Relaxed structures: RbKBr2F2

Biaxial strain was applied to RbKBr2F2 in the (100) plane. Positive strain is tensile. Indices refer to the conventional cell of the ordered crystal (Cmcm). On the tetragonal axes of the simpler crystal in which Rb and K aren't told apart, (100) is of the type {110}. The atoms and the rest of the lattice relaxed, so that the only stress is the imposed one.

RbKBr2F2 (Cmcm), relaxed in PBEsol+D3(BJ) (SIESTA):
{"group": "Cmcm", "cell": {"a": 5.45, "b": 19.098, "c": 5.448}, "sites": [["Br", "4c", 0, 0.1854, 0.25], ["Br", "4c", 0, 0.311, 0.25], ["F", "4c", 0, 0.0578, 0.25], ["F", "4c", 0, 0.4363, 0.25], ["K", "4c", 0, 0.0767, 0.75], ["Rb", "4c", 0, 0.4214, 0.75]]}

RbKBr2F2 (Cmcm), -1.5% biaxial strain in the (100) plane, relaxed in r2SCAN (our DFT code):
{"group": "Cmcm", "cell": {"a": 5.643, "b": 19.223, "c": 5.504}, "sites": [["Br", "4c", 0, 0.186, 0.25], ["Br", "4c", 0, 0.3093, 0.25], ["F", "4c", 0, 0.0573, 0.25], ["F", "4c", 0, 0.4361, 0.25], ["K", "4c", 0, 0.0755, 0.75], ["Rb", "4c", 0, 0.4226, 0.75]]}

RbKBr2F2 (Cmcm), -1.5% biaxial strain in the (100) plane, relaxed in PBEsol (our DFT code):
{"group": "Cmcm", "cell": {"a": 5.642, "b": 18.949, "c": 5.497}, "sites": [["Br", "4c", 0, 0.1852, 0.25], ["Br", "4c", 0, 0.3106, 0.25], ["F", "4c", 0, 0.0576, 0.25], ["F", "4c", 0, 0.4366, 0.25], ["K", "4c", 0, 0.0766, 0.75], ["Rb", "4c", 0, 0.4211, 0.75]]}

RbKBr2F2 (Cmcm), -1.5% biaxial strain in the (100) plane, relaxed in PBEsol+D3(BJ) (SIESTA):
{"group": "Cmcm", "cell": {"a": 5.497, "b": 18.807, "c": 5.366}, "sites": [["Br", "4c", 0, 0.1843, 0.25], ["Br", "4c", 0, 0.3114, 0.25], ["F", "4c", 0, 0.0568, 0.25], ["F", "4c", 0, 0.4376, 0.25], ["K", "4c", 0, 0.0776, 0.75], ["Rb", "4c", 0, 0.4208, 0.75]]}

RbKBr2F2 (Cmcm), +1.5% biaxial strain in the (100) plane, relaxed in r2SCAN (our DFT code):
{"group": "Cmcm", "cell": {"a": 5.533, "b": 19.809, "c": 5.672}, "sites": [["Br", "4c", 0, 0.1909, 0.25], ["Br", "4c", 0, 0.3109, 0.25], ["F", "4c", 0, 0.0658, 0.25], ["F", "4c", 0, 0.4411, 0.25], ["K", "4c", 0, 0.4269, 0.75], ["Rb", "4c", 0, 0.0762, 0.75]]}

RbKBr2F2 (Cmcm), +1.5% biaxial strain in the (100) plane, relaxed in PBEsol (our DFT code):
{"group": "Cmcm", "cell": {"a": 5.523, "b": 19.526, "c": 5.664}, "sites": [["Br", "4c", 0, 0.19, 0.25], ["Br", "4c", 0, 0.3121, 0.25], ["F", "4c", 0, 0.0658, 0.25], ["F", "4c", 0, 0.4404, 0.25], ["K", "4c", 0, 0.4258, 0.75], ["Rb", "4c", 0, 0.0778, 0.75]]}

RbKBr2F2 (Cmcm), +1.5% biaxial strain in the (100) plane, relaxed in PBEsol+D3(BJ) (SIESTA):
{"group": "Cmcm", "cell": {"a": 5.406, "b": 19.38, "c": 5.529}, "sites": [["Br", "4c", 0, 0.1894, 0.25], ["Br", "4c", 0, 0.3134, 0.25], ["F", "4c", 0, 0.0648, 0.25], ["F", "4c", 0, 0.4411, 0.25], ["K", "4c", 0, 0.4243, 0.75], ["Rb", "4c", 0, 0.0783, 0.75]]}

RbKBr2F2 (Cmcm), +3% biaxial strain in the (100) plane, relaxed in r2SCAN (our DFT code):
{"group": "Cmcm", "cell": {"a": 5.481, "b": 20.102, "c": 5.756}, "sites": [["Br", "4c", 0, 0.192, 0.25], ["Br", "4c", 0, 0.3103, 0.25], ["F", "4c", 0, 0.0596, 0.25], ["F", "4c", 0, 0.4336, 0.25], ["K", "4c", 0, 0.0715, 0.75], ["Rb", "4c", 0, 0.4237, 0.75]]}

RbKBr2F2 (Cmcm), +3% biaxial strain in the (100) plane, relaxed in PBEsol (our DFT code):
{"group": "Cmcm", "cell": {"a": 5.47, "b": 19.815, "c": 5.748}, "sites": [["Br", "4c", 0, 0.1897, 0.25], ["Br", "4c", 0, 0.3101, 0.25], ["F", "4c", 0, 0.0669, 0.25], ["F", "4c", 0, 0.4396, 0.25], ["K", "4c", 0, 0.427, 0.75], ["Rb", "4c", 0, 0.078, 0.75]]}

RbKBr2F2 (Cmcm), +3% biaxial strain in the (100) plane, relaxed in PBEsol+D3(BJ) (SIESTA):
{"group": "Cmcm", "cell": {"a": 5.37, "b": 19.666, "c": 5.611}, "sites": [["Br", "4c", 0, 0.1896, 0.25], ["Br", "4c", 0, 0.3121, 0.25], ["F", "4c", 0, 0.0659, 0.25], ["F", "4c", 0, 0.44, 0.25], ["K", "4c", 0, 0.4253, 0.75], ["Rb", "4c", 0, 0.0782, 0.75]]}

RbKBr2F2 (Cmcm), +3% biaxial strain in the (100) plane, other dimensions held, relaxed in r2SCAN (our DFT code):
{"group": "Cmcm", "cell": {"a": 5.585, "b": 20.102, "c": 5.756}, "sites": [["Br", "4c", 0, 0.1911, 0.25], ["Br", "4c", 0, 0.3095, 0.25], ["F", "4c", 0, 0.0596, 0.25], ["F", "4c", 0, 0.4335, 0.25], ["K", "4c", 0, 0.0716, 0.75], ["Rb", "4c", 0, 0.424, 0.75]]}

RbKBr2F2 (Cmcm), +3% biaxial strain in the (100) plane, other dimensions held, relaxed in PBEsol (our DFT code):
{"group": "Cmcm", "cell": {"a": 5.579, "b": 19.815, "c": 5.748}, "sites": [["Br", "4c", 0, 0.1902, 0.25], ["Br", "4c", 0, 0.3108, 0.25], ["F", "4c", 0, 0.0669, 0.25], ["F", "4c", 0, 0.4396, 0.25], ["K", "4c", 0, 0.4271, 0.75], ["Rb", "4c", 0, 0.0777, 0.75]]}

RbKBr2F2 (Cmcm), +3% biaxial strain in the (100) plane, other dimensions held, relaxed in PBEsol+D3(BJ) (SIESTA):
{"group": "Cmcm", "cell": {"a": 5.449, "b": 19.666, "c": 5.611}, "sites": [["Br", "4c", 0, 0.1897, 0.25], ["Br", "4c", 0, 0.3124, 0.25], ["F", "4c", 0, 0.0659, 0.25], ["F", "4c", 0, 0.4399, 0.25], ["K", "4c", 0, 0.4254, 0.75], ["Rb", "4c", 0, 0.0783, 0.75]]}
